Relaxed surfaces of Cu2CdSiSe2S2 (Pmn21)

Miller indices refer to the conventional cell with roughly a = 7.8 Å, b = 6.7 Å, c = 6.5 Å. A slab's termination, or an adsorbate's site, needn't be the most stable one. Unless it was free, the lattice is the bulk crystal's, which may come from another functional.

A (010) slab (4 Cd, 8 Cu, 8 S, 8 Se and 4 Si atoms), relaxed in r2SCAN:
32
Lattice="6.4147 0 0 0 7.783 0 0 0 25.5774" pbc="T T F"
S 4.053 1.726 7.149
S 4.053 6.057 7.149
Se 1.052 0 7.875
Cu 6.118 1.913 7.861
Cu 6.118 5.87 7.861
Si 3.351 0 8.193
Cd 3.435 3.892 8.372
Se 0.749 3.892 8.552
Cd 0.102 0 10.393
Se 3.853 0 10.445
Si 0.111 3.892 10.764
Se 4.241 3.892 10.879
Cu 3.131 1.931 11.745
S 0.863 2.131 11.739
S 0.863 5.652 11.739
Cu 3.131 5.852 11.745
S 4.07 1.761 13.838
Cu 6.339 1.961 13.832
Cu 6.339 5.822 13.832
S 4.07 6.022 13.838
Se 1.033 0 14.698
Si 3.318 0 14.814
Se 0.645 3.892 15.132
Cd 3.309 3.892 15.185
Se 3.957 0 17.025
Cd 0.228 0 17.205
Si 0.144 3.892 17.384
Cu 2.91 1.978 17.716
Se 4.259 3.892 17.702
Cu 2.91 5.805 17.716
S 0.845 2.166 18.428
S 0.845 5.617 18.428

A (110) slab (6 Cd, 12 Cu, 12 S, 12 Se and 6 Si atoms), relaxed in r2SCAN:
48
Lattice="6.4147 0 0 0 10.2298 0 0 0 28.6358" pbc="T T F"
Se 0.618 2.471 7.12
S 4.155 9.97 7.766
Cd 3.002 1.933 7.931
Cu 6.229 0.487 8.088
S 0.797 5.785 8.501
Si 0.128 3.835 8.906
Se 4.237 3.998 8.886
Cu 2.876 5.931 9.141
Se 1.074 9.255 9.447
Si 3.366 9.388 9.659
Cu 0.01 7.17 10.103
S 4.157 7.446 10.094
Cu 3.139 3.024 10.817
S 0.856 3.097 10.809
Cd 0.108 0.654 11.302
Se 3.865 0.701 11.291
Cd 3.314 6.539 12.371
Se 0.677 6.608 12.376
Cu 6.34 4.279 12.538
S 4.078 4.101 12.674
Cu 3.145 0.036 13.513
S 0.878 10.062 13.638
Si 0.115 8.09 14.033
Se 4.244 8.217 14.156
Se 1.037 3.361 14.48
Si 3.322 3.487 14.603
S 4.086 1.515 14.997
Cu 6.352 1.311 15.123
S 0.871 7.476 15.962
Cu 3.132 7.299 16.098
Cd 0.107 5.038 16.264
Se 3.884 4.969 16.26
Se 0.657 0.647 17.345
Cd 3.315 0.693 17.334
S 4.064 8.48 17.826
Cu 6.346 8.553 17.819
S 0.95 4.131 18.541
Cu 3.217 4.407 18.533
Si 0.159 2.19 18.976
Se 4.282 2.323 19.188
Cu 6.084 5.646 19.495
Si 3.336 7.743 19.73
Se 1.029 7.58 19.75
S 4.005 5.792 20.135
Cu 3.021 0.861 20.547
Cd 6.209 9.644 20.705
S 0.947 1.607 20.87
Se 3.825 9.107 21.516

A (230) slab (12 Cd, 24 Cu, 24 S, 24 Se and 12 Si atoms), relaxed in r2SCAN:
96
Lattice="6.4147 0 0 0 26.8602 0 0 0 26.0479" pbc="T T F"
S 4.137 0.191 7.338
Se 0.625 2.956 7.286
S 0.938 22.614 7.285
Se 4.295 20.64 7.354
Cu 6.224 0.817 7.841
Cu 3.037 22.519 7.927
Cd 3.025 2.318 7.995
Si 6.277 21.105 8.229
Se 3.607 17.003 8.701
Se 1.05 25.949 8.863
Cu 0.014 23.688 9.032
Cu 3.275 19.318 9.131
S 0.986 19.524 9.105
S 4.15 24.076 9.078
Si 3.353 26.076 9.062
S 0.819 6.007 9.199
Si 0.141 4.015 9.268
Se 4.248 4.195 9.293
S 4.16 10.417 9.309
Se 0.673 13.181 9.293
Cd 5.919 17.416 9.55
Cu 6.242 11.045 9.794
Cu 2.896 6.076 9.868
Cd 3.106 12.581 9.965
Se 1.084 9.311 10.782
Cu 6.395 20.655 10.803
Cd 0.096 0.438 10.967
Se 3.843 0.432 10.962
Cu 3.158 2.839 10.996
S 0.864 2.929 11.001
Cu 0.009 7.136 10.984
Si 3.375 9.431 11.032
Cu 3.197 16.569 10.977
S 4.158 7.427 11.067
S 4.087 20.384 11.073
Cd 3.357 22.832 11.187
Si 0.129 14.139 11.3
S 0.901 16.138 11.311
Se 0.713 22.945 11.271
Se 4.27 14.338 11.451
Se 1.019 19.469 12.75
Cd 0.135 10.616 12.892
S 4.05 17.483 12.907
Si 3.315 19.492 12.872
S 4.099 3.606 13.001
Cu 6.38 3.782 12.965
Se 3.893 10.584 12.957
S 0.892 13.106 13.047
Cu 6.331 17.326 13.003
Cu 3.123 26.245 13.045
Se 0.685 6.127 13.091
Cu 3.172 12.93 13.083
S 0.843 26.089 13.141
Cd 3.343 6.095 13.156
Si 0.108 24.08 13.176
Se 4.227 24.103 13.298
Se 1.063 2.374 14.597
S 4.108 0.574 14.737
Si 3.336 2.573 14.748
Se 3.92 20.627 14.776
Cd 0.149 20.74 14.861
Si 0.167 7.28 15.016
S 0.951 9.284 14.981
S 4.071 13.782 15.047
S 0.879 23.188 14.975
Cu 6.404 0.142 15.071
Cu 3.216 9.575 15.064
Cu 6.365 13.872 15.052
Se 0.635 16.28 15.086
Cd 3.303 16.274 15.081
Cu 3.187 22.917 15.245
Se 4.291 7.401 15.266
Cd 6.313 4.131 16.083
Cu 6.104 10.636 16.18
Cu 3.034 5.667 16.254
Cd 2.712 26.156 16.498
S 0.952 6.295 16.739
Se 3.881 3.53 16.755
S 4.026 10.705 16.849
Se 1.041 12.516 16.755
Si 3.348 12.697 16.78
S 4.194 24.048 16.943
Cu 0.068 24.254 16.917
Si 0.145 17.496 16.986
S 0.942 19.496 16.97
Cu 3.221 19.884 17.016
Se 4.258 17.623 17.185
Se 0.399 26.569 17.347
Si 3.069 22.467 17.819
Cd 6.232 14.394 18.052
Cu 6.245 21.053 18.121
Cu 3.017 15.895 18.207
S 0.929 16.521 18.71
Se 1.088 22.932 18.694
Se 3.833 13.756 18.762
S 4.145 20.958 18.763
